Relaxed structures from a DFT study of TaBr5 adsorbed on Al-terminated Al3Ta(110) precovered with 7.2 Br per nm²

They can include metastable forms and reference structures, such as a clean host or a free molecule. Learned potentials proposed many of the starting structures, and made any amorphous part.

A slab (Al66Br10Ta18), relaxed in rev-vdW-DF2 with the first 48 atoms held:
94
Lattice="10.8783 0 0 -2.7196 12.8247 0 0 0 25" pbc="T T F"
Al 1.36 2.138 6
Al 4.079 2.138 6
Al 6.799 2.138 6
Al 9.518 2.138 6
Al -1.36 6.412 6
Al 1.36 6.412 6
Al 4.079 6.412 6
Al 6.799 6.412 6
Al -1.36 10.687 6
Al 1.36 10.687 6
Al 4.079 10.687 6
Al 6.799 10.687 6
Al 0 0 7.36
Ta 2.72 0 7.36
Al 5.439 0 7.36
Ta 8.159 0 7.36
Ta 0 4.275 7.36
Al 2.72 4.275 7.36
Ta 5.439 4.275 7.36
Al 8.159 4.275 7.36
Al 0 8.55 7.36
Ta 2.72 8.55 7.36
Al 5.439 8.55 7.36
Ta 8.159 8.55 7.36
Al 1.36 2.138 8.72
Al 4.079 2.138 8.72
Al 6.799 2.138 8.72
Al 9.518 2.138 8.72
Al -1.36 6.412 8.72
Al 1.36 6.412 8.72
Al 4.079 6.412 8.72
Al 6.799 6.412 8.72
Al -1.36 10.687 8.72
Al 1.36 10.687 8.72
Al 4.079 10.687 8.72
Al 6.799 10.687 8.72
Ta 0 0 10.079
Al 2.72 0 10.079
Ta 5.439 0 10.079
Al 8.159 0 10.079
Al 0 4.275 10.079
Ta 2.72 4.275 10.079
Al 5.439 4.275 10.079
Ta 8.159 4.275 10.079
Ta 0 8.55 10.079
Al 2.72 8.55 10.079
Ta 5.439 8.55 10.079
Al 8.159 8.55 10.079
Al 1.352 2.144 11.393
Al 6.806 2.133 11.414
Al 4.072 2.162 11.434
Al 1.375 6.387 11.431
Al 6.787 6.407 11.444
Al 9.509 6.393 11.429
Al 4.062 10.684 11.41
Al 6.81 10.679 11.408
Al 9.523 2.115 11.45
Al 4.091 6.404 11.453
Al -1.354 10.717 11.585
Al 1.353 10.726 11.593
Ta 2.707 0.121 12.693
Ta -0.007 4.241 12.72
Ta 5.449 4.279 12.743
Ta 5.439 12.795 12.736
Ta 2.713 8.509 12.769
Ta 8.162 8.51 12.762
Al -0.001 8.544 12.882
Al 8.153 12.814 12.934
Al 5.432 0.002 12.97
Al 2.728 4.242 12.968
Al 8.159 4.259 12.957
Al 5.438 8.5 12.974
Al 1.362 2.136 14.096
Al 6.763 2.142 14.106
Al -1.345 6.36 14.142
Al 1.335 6.365 14.136
Al 4.081 10.663 14.08
Al 6.806 10.661 14.08
Al 4.081 2.129 14.229
Al 6.82 6.383 14.235
Al 9.507 2.127 14.291
Al 4.051 6.375 14.258
Al -1.697 9.476 15.028
Al 1.699 9.503 15.023
Br -0.021 11.546 15.025
Br 5.443 7.084 16.236
Br 0.314 1.707 16.254
Br 7.749 2.293 16.296
Br 2.192 5.681 16.288
Br 8.745 5.818 16.347
Br 7.571 10.62 16.527
Br 3.287 10.72 16.504
Br 4.042 2.128 16.575
Br 0.03 8.688 16.735

A slab (Al66Br10Ta18), relaxed in rev-vdW-DF2 with the first 48 atoms held:
94
Lattice="10.8783 0 0 -2.7196 12.8247 0 0 0 25" pbc="T T F"
Al 1.36 2.138 6
Al 4.079 2.138 6
Al 6.799 2.138 6
Al 9.518 2.138 6
Al -1.36 6.412 6
Al 1.36 6.412 6
Al 4.079 6.412 6
Al 6.799 6.412 6
Al -1.36 10.687 6
Al 1.36 10.687 6
Al 4.079 10.687 6
Al 6.799 10.687 6
Al 0 0 7.36
Ta 2.72 0 7.36
Al 5.439 0 7.36
Ta 8.159 0 7.36
Ta 0 4.275 7.36
Al 2.72 4.275 7.36
Ta 5.439 4.275 7.36
Al 8.159 4.275 7.36
Al 0 8.55 7.36
Ta 2.72 8.55 7.36
Al 5.439 8.55 7.36
Ta 8.159 8.55 7.36
Al 1.36 2.138 8.72
Al 4.079 2.138 8.72
Al 6.799 2.138 8.72
Al 9.518 2.138 8.72
Al -1.36 6.412 8.72
Al 1.36 6.412 8.72
Al 4.079 6.412 8.72
Al 6.799 6.412 8.72
Al -1.36 10.687 8.72
Al 1.36 10.687 8.72
Al 4.079 10.687 8.72
Al 6.799 10.687 8.72
Ta 0 0 10.079
Al 2.72 0 10.079
Ta 5.439 0 10.079
Al 8.159 0 10.079
Al 0 4.275 10.079
Ta 2.72 4.275 10.079
Al 5.439 4.275 10.079
Ta 8.159 4.275 10.079
Ta 0 8.55 10.079
Al 2.72 8.55 10.079
Ta 5.439 8.55 10.079
Al 8.159 8.55 10.079
Al 1.349 2.142 11.448
Al 9.531 2.144 11.445
Al 4.072 2.154 11.425
Al 6.814 2.16 11.436
Al 1.372 6.384 11.403
Al 4.08 6.4 11.43
Al 6.785 6.44 11.414
Al -1.353 10.698 11.408
Al 6.789 10.7 11.408
Al -1.361 6.424 11.457
Al 1.355 10.643 11.592
Al 4.077 10.653 11.578
Ta 0.001 4.269 12.743
Ta 5.442 4.305 12.717
Ta 2.724 8.422 12.701
Ta 8.147 8.591 12.727
Ta 2.723 0.038 12.762
Ta 8.158 0.038 12.762
Al 5.443 0.007 12.884
Al 2.719 4.291 12.94
Al 5.429 8.556 12.94
Al 0 0.042 12.968
Al 8.169 4.307 13.004
Al -0.008 8.54 12.967
Al 4.108 2.194 14.127
Al 6.787 2.205 14.148
Al 1.313 6.396 14.108
Al 6.834 6.427 14.112
Al -1.355 10.701 14.08
Al 6.795 10.701 14.076
Al 1.385 2.161 14.245
Al 9.49 2.169 14.227
Al 9.506 6.426 14.247
Al 4.094 6.404 14.269
Br 2.728 9.828 15.02
Al 1.021 11.89 15.027
Al 4.434 11.903 15.029
Br -0.044 1.489 16.231
Br 3.263 2.665 16.33
Br 7.562 2.882 16.326
Br 2.376 6.139 16.265
Br 5.803 6.836 16.264
Br -0.568 10.712 16.518
Br 6.038 10.753 16.523
Br -1.293 6.594 16.582
Br 2.745 12.676 16.732

A slab (Al66Br10Ta18), relaxed in rev-vdW-DF2 with the first 48 atoms held:
94
Lattice="10.8783 0 0 -2.7196 12.8247 0 0 0 25" pbc="T T F"
Al 1.36 2.138 6
Al 4.079 2.138 6
Al 6.799 2.138 6
Al 9.518 2.138 6
Al -1.36 6.412 6
Al 1.36 6.412 6
Al 4.079 6.412 6
Al 6.799 6.412 6
Al -1.36 10.687 6
Al 1.36 10.687 6
Al 4.079 10.687 6
Al 6.799 10.687 6
Al 0 0 7.36
Ta 2.72 0 7.36
Al 5.439 0 7.36
Ta 8.159 0 7.36
Ta 0 4.275 7.36
Al 2.72 4.275 7.36
Ta 5.439 4.275 7.36
Al 8.159 4.275 7.36
Al 0 8.55 7.36
Ta 2.72 8.55 7.36
Al 5.439 8.55 7.36
Ta 8.159 8.55 7.36
Al 1.36 2.138 8.72
Al 4.079 2.138 8.72
Al 6.799 2.138 8.72
Al 9.518 2.138 8.72
Al -1.36 6.412 8.72
Al 1.36 6.412 8.72
Al 4.079 6.412 8.72
Al 6.799 6.412 8.72
Al -1.36 10.687 8.72
Al 1.36 10.687 8.72
Al 4.079 10.687 8.72
Al 6.799 10.687 8.72
Ta 0 0 10.079
Al 2.72 0 10.079
Ta 5.439 0 10.079
Al 8.159 0 10.079
Al 0 4.275 10.079
Ta 2.72 4.275 10.079
Al 5.439 4.275 10.079
Ta 8.159 4.275 10.079
Ta 0 8.55 10.079
Al 2.72 8.55 10.079
Ta 5.439 8.55 10.079
Al 8.159 8.55 10.079
Al 6.792 2.12 11.421
Al 1.366 2.154 11.399
Al 4.074 2.161 11.434
Al 1.366 6.4 11.421
Al 6.793 6.402 11.44
Al 9.512 6.396 11.443
Al 4.07 10.674 11.405
Al 6.807 10.675 11.407
Al 9.526 2.111 11.453
Al 4.088 6.404 11.451
Al -1.363 10.731 11.591
Al 1.358 10.721 11.575
Ta 2.723 0.126 12.7
Ta 0.004 4.253 12.709
Ta 5.434 12.777 12.725
Ta 5.444 4.275 12.757
Ta 2.714 8.511 12.755
Ta 8.162 8.515 12.761
Al 2.737 4.259 12.942
Al -0.005 8.531 12.887
Al 2.713 12.818 12.938
Al 10.874 0.013 12.966
Al 8.157 4.245 13.023
Al 5.439 8.511 12.959
Al 6.848 2.106 14.116
Al 1.313 2.172 14.111
Al 1.326 6.34 14.113
Al 4.071 10.672 14.075
Al 6.805 10.676 14.077
Al 9.515 2.141 14.244
Al 9.532 6.323 14.172
Al 6.836 6.397 14.207
Al 4.109 2.132 14.262
Al 4.051 6.409 14.262
Al -1.706 9.481 15.026
Al 1.705 9.468 15.027
Br 0.008 11.545 15.018
Br 2.475 2.378 16.249
Br 5.534 7.078 16.222
Br 5.902 1.744 16.295
Br 2.253 5.939 16.315
Br 8.803 5.707 16.373
Br 3.315 10.607 16.524
Br 7.582 10.656 16.513
Br 9.718 1.778 16.552
Br -0.013 8.706 16.734

A slab (Al66Br10Ta18), relaxed in rev-vdW-DF2 with the first 48 atoms held:
94
Lattice="10.8783 0 0 -2.7196 12.8247 0 0 0 25" pbc="T T F"
Al 1.36 2.138 6
Al 4.079 2.138 6
Al 6.799 2.138 6
Al 9.518 2.138 6
Al -1.36 6.412 6
Al 1.36 6.412 6
Al 4.079 6.412 6
Al 6.799 6.412 6
Al -1.36 10.687 6
Al 1.36 10.687 6
Al 4.079 10.687 6
Al 6.799 10.687 6
Al 0 0 7.36
Ta 2.72 0 7.36
Al 5.439 0 7.36
Ta 8.159 0 7.36
Ta 0 4.275 7.36
Al 2.72 4.275 7.36
Ta 5.439 4.275 7.36
Al 8.159 4.275 7.36
Al 0 8.55 7.36
Ta 2.72 8.55 7.36
Al 5.439 8.55 7.36
Ta 8.159 8.55 7.36
Al 1.36 2.138 8.72
Al 4.079 2.138 8.72
Al 6.799 2.138 8.72
Al 9.518 2.138 8.72
Al -1.36 6.412 8.72
Al 1.36 6.412 8.72
Al 4.079 6.412 8.72
Al 6.799 6.412 8.72
Al -1.36 10.687 8.72
Al 1.36 10.687 8.72
Al 4.079 10.687 8.72
Al 6.799 10.687 8.72
Ta 0 0 10.079
Al 2.72 0 10.079
Ta 5.439 0 10.079
Al 8.159 0 10.079
Al 0 4.275 10.079
Ta 2.72 4.275 10.079
Al 5.439 4.275 10.079
Ta 8.159 4.275 10.079
Ta 0 8.55 10.079
Al 2.72 8.55 10.079
Ta 5.439 8.55 10.079
Al 8.159 8.55 10.079
Al 4.071 2.155 11.426
Al 6.807 2.156 11.431
Al 9.528 2.153 11.449
Al -1.347 6.413 11.39
Al 1.361 6.386 11.422
Al 4.071 6.397 11.404
Al -1.346 10.705 11.403
Al 6.792 10.701 11.406
Al 1.347 2.152 11.451
Al 6.8 6.435 11.46
Al 1.363 10.663 11.574
Al 4.086 10.651 11.585
Ta 5.436 4.294 12.713
Ta 2.724 8.446 12.691
Ta 8.171 8.609 12.732
Ta 2.721 0.048 12.758
Ta 8.155 0.039 12.756
Al -0.005 0.024 12.943
Al 5.443 0.016 12.88
Ta -0.009 4.247 12.878
Al 2.721 4.276 12.94
Al 0.015 8.594 12.944
Al 8.139 4.288 12.965
Al 5.453 8.542 12.979
Al 9.39 6.529 13.98
Al 4.117 2.207 14.126
Al 6.766 2.212 14.136
Al 4.149 6.385 14.112
Al 1.465 6.491 14.129
Al -1.361 10.727 14.077
Al 6.794 10.702 14.08
Al 9.459 2.081 14.248
Al 1.402 2.075 14.272
Al 6.787 6.386 14.267
Br 2.737 9.867 15.008
Al 1.024 11.898 15.008
Al 4.434 11.912 15.022
Br -0.226 5.283 15.702
Br -0.037 1.336 16.227
Br 3.148 2.724 16.3
Br 7.681 2.83 16.302
Br 3.06 6.374 16.3
Br -0.558 10.685 16.506
Br 6.005 10.719 16.519
Br 6.919 6.668 16.598
Br 2.722 12.727 16.714

A slab (Al66Br15Ta19), relaxed in rev-vdW-DF2 with the first 48 atoms held:
100
Lattice="10.8783 0 0 -2.7196 12.8247 0 0 0 30" pbc="T T F"
Al 1.36 2.138 6
Al 4.079 2.138 6
Al 6.799 2.138 6
Al 9.518 2.138 6
Al -1.36 6.412 6
Al 1.36 6.412 6
Al 4.079 6.412 6
Al 6.799 6.412 6
Al -1.36 10.687 6
Al 1.36 10.687 6
Al 4.079 10.687 6
Al 6.799 10.687 6
Al 0 0 7.36
Ta 2.72 0 7.36
Al 5.439 0 7.36
Ta 8.159 0 7.36
Ta 0 4.275 7.36
Al 2.72 4.275 7.36
Ta 5.439 4.275 7.36
Al 8.159 4.275 7.36
Al 0 8.55 7.36
Ta 2.72 8.55 7.36
Al 5.439 8.55 7.36
Ta 8.159 8.55 7.36
Al 1.36 2.138 8.72
Al 4.079 2.138 8.72
Al 6.799 2.138 8.72
Al 9.518 2.138 8.72
Al -1.36 6.412 8.72
Al 1.36 6.412 8.72
Al 4.079 6.412 8.72
Al 6.799 6.412 8.72
Al -1.36 10.687 8.72
Al 1.36 10.687 8.72
Al 4.079 10.687 8.72
Al 6.799 10.687 8.72
Ta 0 0 10.079
Al 2.72 0 10.079
Ta 5.439 0 10.079
Al 8.159 0 10.079
Al 0 4.275 10.079
Ta 2.72 4.275 10.079
Al 5.439 4.275 10.079
Ta 8.159 4.275 10.079
Ta 0 8.55 10.079
Al 2.72 8.55 10.079
Ta 5.439 8.55 10.079
Al 8.159 8.55 10.079
Al 4.071 2.155 11.426
Al 6.814 2.16 11.433
Al 1.372 6.385 11.404
Al 4.08 6.4 11.429
Al 6.785 6.44 11.414
Al -1.353 10.699 11.408
Al 6.788 10.7 11.407
Al 1.349 2.142 11.451
Al 9.531 2.144 11.452
Al -1.359 6.425 11.458
Al 1.355 10.643 11.592
Al 4.077 10.652 11.578
Ta 0.001 4.267 12.748
Ta 5.442 4.304 12.717
Ta 2.724 8.423 12.702
Ta 8.148 8.592 12.728
Ta 2.724 0.039 12.759
Ta 8.155 0.038 12.76
Al 5.442 0 12.882
Al 2.72 4.295 12.939
Al 5.43 8.556 12.94
Al -0.001 0.039 12.963
Al 8.168 4.312 12.996
Al -0.007 8.54 12.968
Al 4.108 2.194 14.127
Al 6.781 2.2 14.136
Al 1.312 6.395 14.109
Al 6.835 6.429 14.113
Al -1.35 10.704 14.082
Al 6.795 10.701 14.074
Al 1.383 2.165 14.249
Al 9.485 2.176 14.245
Al 4.096 6.406 14.267
Al 9.508 6.423 14.252
Br 2.72 9.838 15.024
Al 1.017 11.909 15.034
Al 4.433 11.9 15.026
Br -0.038 1.332 16.184
Br 3.208 2.662 16.322
Br 7.655 2.909 16.285
Br 2.378 6.164 16.271
Br 5.809 6.811 16.272
Br -0.57 10.74 16.528
Br 6.03 10.719 16.511
Br -1.307 6.634 16.586
Br 2.757 12.709 16.731
Br 0.53 4.09 18.856
Br 8.775 0.587 19.333
Br 1.29 0.865 19.852
Ta 10.221 2.398 20.142
Br 8.225 3.877 20.161
Br -0.356 2.537 22.532

A slab (Al66Br15Ta19), relaxed in rev-vdW-DF2 with the first 48 atoms held:
100
Lattice="10.8783 0 0 -2.7196 12.8247 0 0 0 30" pbc="T T F"
Al 1.36 2.138 6
Al 4.079 2.138 6
Al 6.799 2.138 6
Al 9.518 2.138 6
Al -1.36 6.412 6
Al 1.36 6.412 6
Al 4.079 6.412 6
Al 6.799 6.412 6
Al -1.36 10.687 6
Al 1.36 10.687 6
Al 4.079 10.687 6
Al 6.799 10.687 6
Al 0 0 7.36
Ta 2.72 0 7.36
Al 5.439 0 7.36
Ta 8.159 0 7.36
Ta 0 4.275 7.36
Al 2.72 4.275 7.36
Ta 5.439 4.275 7.36
Al 8.159 4.275 7.36
Al 0 8.55 7.36
Ta 2.72 8.55 7.36
Al 5.439 8.55 7.36
Ta 8.159 8.55 7.36
Al 1.36 2.138 8.72
Al 4.079 2.138 8.72
Al 6.799 2.138 8.72
Al 9.518 2.138 8.72
Al -1.36 6.412 8.72
Al 1.36 6.412 8.72
Al 4.079 6.412 8.72
Al 6.799 6.412 8.72
Al -1.36 10.687 8.72
Al 1.36 10.687 8.72
Al 4.079 10.687 8.72
Al 6.799 10.687 8.72
Ta 0 0 10.079
Al 2.72 0 10.079
Ta 5.439 0 10.079
Al 8.159 0 10.079
Al 0 4.275 10.079
Ta 2.72 4.275 10.079
Al 5.439 4.275 10.079
Ta 8.159 4.275 10.079
Ta 0 8.55 10.079
Al 2.72 8.55 10.079
Ta 5.439 8.55 10.079
Al 8.159 8.55 10.079
Al 9.533 2.143 11.44
Al 4.071 2.154 11.414
Al 6.813 2.159 11.444
Al 1.371 6.386 11.402
Al 4.079 6.4 11.43
Al 6.785 6.441 11.417
Al -1.353 10.698 11.408
Al 6.789 10.7 11.409
Al 1.352 2.143 11.455
Al -1.362 6.425 11.459
Al 1.356 10.643 11.59
Al 4.078 10.652 11.577
Ta 0.001 4.269 12.744
Ta 5.44 4.304 12.716
Ta 2.723 8.423 12.701
Ta 8.147 8.593 12.728
Ta 2.724 0.036 12.757
Ta 8.156 0.037 12.763
Al 5.444 0.004 12.884
Al 2.717 4.294 12.933
Al 5.429 8.557 12.942
Al 0.001 0.038 12.967
Al 8.168 4.305 13.012
Al -0.008 8.538 12.967
Al 4.117 2.189 14.091
Al 1.313 6.391 14.107
Al 6.836 6.427 14.117
Al -1.357 10.699 14.082
Al 6.789 10.703 14.079
Al 6.792 2.216 14.175
Al 9.492 2.164 14.202
Al 1.38 2.156 14.268
Al 4.102 6.404 14.266
Al 9.507 6.423 14.251
Br 2.72 9.833 15.023
Al 1.012 11.899 15.031
Al 4.423 11.909 15.034
Br -0.129 1.449 16.227
Br 3.143 2.634 16.262
Br 2.414 6.158 16.257
Br 5.832 6.86 16.272
Br 7.477 2.908 16.371
Br -0.582 10.729 16.521
Br 6.022 10.756 16.527
Br -1.258 6.61 16.587
Br 2.719 12.693 16.735
Br 0.634 4.048 19.019
Br 4.916 4.308 19.146
Br 2.907 1.622 20.019
Ta 2.742 4.104 20.234
Br 2.596 6.585 20.33
Br 2.668 3.942 22.651

A slab (Al66Br15Ta19), relaxed in rev-vdW-DF2 with the first 48 atoms held:
100
Lattice="10.8783 0 0 -2.7196 12.8247 0 0 0 30" pbc="T T F"
Al 1.36 2.138 6
Al 4.079 2.138 6
Al 6.799 2.138 6
Al 9.518 2.138 6
Al -1.36 6.412 6
Al 1.36 6.412 6
Al 4.079 6.412 6
Al 6.799 6.412 6
Al -1.36 10.687 6
Al 1.36 10.687 6
Al 4.079 10.687 6
Al 6.799 10.687 6
Al 0 0 7.36
Ta 2.72 0 7.36
Al 5.439 0 7.36
Ta 8.159 0 7.36
Ta 0 4.275 7.36
Al 2.72 4.275 7.36
Ta 5.439 4.275 7.36
Al 8.159 4.275 7.36
Al 0 8.55 7.36
Ta 2.72 8.55 7.36
Al 5.439 8.55 7.36
Ta 8.159 8.55 7.36
Al 1.36 2.138 8.72
Al 4.079 2.138 8.72
Al 6.799 2.138 8.72
Al 9.518 2.138 8.72
Al -1.36 6.412 8.72
Al 1.36 6.412 8.72
Al 4.079 6.412 8.72
Al 6.799 6.412 8.72
Al -1.36 10.687 8.72
Al 1.36 10.687 8.72
Al 4.079 10.687 8.72
Al 6.799 10.687 8.72
Ta 0 0 10.079
Al 2.72 0 10.079
Ta 5.439 0 10.079
Al 8.159 0 10.079
Al 0 4.275 10.079
Ta 2.72 4.275 10.079
Al 5.439 4.275 10.079
Ta 8.159 4.275 10.079
Ta 0 8.55 10.079
Al 2.72 8.55 10.079
Ta 5.439 8.55 10.079
Al 8.159 8.55 10.079
Al 1.35 2.142 11.449
Al 9.531 2.145 11.444
Al 4.071 2.155 11.425
Al 6.814 2.161 11.437
Al 1.372 6.384 11.402
Al 4.079 6.399 11.43
Al 6.785 6.44 11.417
Al -1.353 10.698 11.409
Al 6.788 10.7 11.406
Al -1.361 6.424 11.458
Al 1.356 10.644 11.591
Al 4.077 10.654 11.576
Ta 0 4.269 12.745
Ta 5.441 4.304 12.718
Ta 2.724 8.421 12.699
Ta 8.148 8.592 12.727
Ta 2.723 0.039 12.761
Ta 8.158 0.039 12.759
Al 5.443 0.012 12.884
Al 2.718 4.29 12.941
Al 5.429 8.555 12.937
Al 0 0.042 12.967
Al 8.168 4.308 13.009
Al -0.008 8.54 12.966
Al 4.106 2.196 14.128
Al 1.312 6.397 14.106
Al 6.831 6.43 14.119
Al -1.352 10.7 14.084
Al 6.796 10.701 14.071
Al 1.383 2.159 14.249
Al 6.787 2.209 14.155
Al 9.489 2.166 14.224
Al 4.094 6.405 14.269
Al 9.504 6.429 14.251
Br 2.729 9.835 15.006
Al 1.017 11.899 15.03
Al 4.435 11.905 15.023
Br -0.056 1.484 16.233
Br 3.256 2.65 16.334
Br 7.545 2.875 16.341
Br 2.368 6.114 16.264
Br 5.79 6.858 16.269
Br -0.56 10.713 16.525
Br 6.05 10.744 16.504
Br -1.292 6.62 16.587
Br 2.744 12.684 16.718
Br 2.884 9.013 18.675
Br 5.041 12.529 19.811
Br 6.003 9.213 20.159
Ta 3.865 10.463 20.371
Br 1.727 11.736 20.471
Br 3.656 9.826 22.7

A slab (Al66Br15Ta19), relaxed in rev-vdW-DF2 with the first 48 atoms held:
100
Lattice="10.8783 0 0 -2.7196 12.8247 0 0 0 30" pbc="T T F"
Al 1.36 2.138 6
Al 4.079 2.138 6
Al 6.799 2.138 6
Al 9.518 2.138 6
Al -1.36 6.412 6
Al 1.36 6.412 6
Al 4.079 6.412 6
Al 6.799 6.412 6
Al -1.36 10.687 6
Al 1.36 10.687 6
Al 4.079 10.687 6
Al 6.799 10.687 6
Al 0 0 7.36
Ta 2.72 0 7.36
Al 5.439 0 7.36
Ta 8.159 0 7.36
Ta 0 4.275 7.36
Al 2.72 4.275 7.36
Ta 5.439 4.275 7.36
Al 8.159 4.275 7.36
Al 0 8.55 7.36
Ta 2.72 8.55 7.36
Al 5.439 8.55 7.36
Ta 8.159 8.55 7.36
Al 1.36 2.138 8.72
Al 4.079 2.138 8.72
Al 6.799 2.138 8.72
Al 9.518 2.138 8.72
Al -1.36 6.412 8.72
Al 1.36 6.412 8.72
Al 4.079 6.412 8.72
Al 6.799 6.412 8.72
Al -1.36 10.687 8.72
Al 1.36 10.687 8.72
Al 4.079 10.687 8.72
Al 6.799 10.687 8.72
Ta 0 0 10.079
Al 2.72 0 10.079
Ta 5.439 0 10.079
Al 8.159 0 10.079
Al 0 4.275 10.079
Ta 2.72 4.275 10.079
Al 5.439 4.275 10.079
Ta 8.159 4.275 10.079
Ta 0 8.55 10.079
Al 2.72 8.55 10.079
Ta 5.439 8.55 10.079
Al 8.159 8.55 10.079
Al 1.35 2.141 11.447
Al 9.532 2.143 11.437
Al 4.072 2.154 11.425
Al 6.814 2.159 11.443
Al 1.372 6.384 11.399
Al 4.079 6.399 11.43
Al 6.784 6.441 11.414
Al -1.353 10.698 11.409
Al 6.789 10.7 11.409
Al -1.363 6.425 11.458
Al 1.356 10.646 11.591
Al 4.076 10.655 11.576
Ta 0 4.271 12.741
Ta 5.441 4.304 12.716
Ta 2.723 8.423 12.697
Ta 8.147 8.593 12.726
Ta 2.723 0.039 12.765
Ta 8.159 0.038 12.765
Al 5.445 0.016 12.891
Al 2.717 4.287 12.939
Al 5.428 8.56 12.936
Al 0.001 0.041 12.968
Al 8.169 4.305 13.013
Al -0.009 8.541 12.964
Al 4.107 2.2 14.128
Al 1.309 6.399 14.098
Al 6.835 6.428 14.105
Al -1.354 10.699 14.083
Al 6.795 10.7 14.081
Al 1.383 2.159 14.246
Al 6.792 2.218 14.174
Al 9.492 2.163 14.198
Al 4.094 6.404 14.263
Al 9.503 6.43 14.254
Br 2.729 9.826 15.008
Al 1.019 11.89 15.033
Al 4.436 11.901 15.037
Br -0.083 1.555 16.236
Br 2.373 6.102 16.245
Br 5.798 6.878 16.243
Br 3.262 2.642 16.34
Br 7.457 2.895 16.373
Br -0.564 10.698 16.52
Br 6.043 10.751 16.528
Br -1.284 6.609 16.589
Br 2.739 12.654 16.746
Br 3.02 9.15 18.725
Br 4.46 5.104 19.375
Br 6.056 8.119 19.983
Br 1.369 6.477 20.139
Ta 3.715 7.29 20.158
Br 3.678 7.637 22.553
